Relaxed crystal structures

Zr5CdIn3 (P63/mcm), relaxed in r2SCAN:
{"group": "P6_3/mcm", "cell": {"a": 8.777, "c": 5.987}, "sites": [["Zr", "4d", "1/3", "2/3", 0], ["Zr", "6g", 0.3038, 0, 0.25], ["Cd", "2b", 0, 0, 0], ["In", "6g", 0.637, 0, 0.25]]}

Zr2TiRh3 (Immm), relaxed in r2SCAN:
{"group": "Immm", "cell": {"a": 3.178, "b": 4.346, "c": 14.75}, "sites": [["Zr", "4i", 0, 0, 0.3271], ["Ti", "2b", 0, 0.5, 0.5], ["Rh", "2d", 0.5, 0, 0.5], ["Rh", "4i", 0, 0, 0.1385]]}
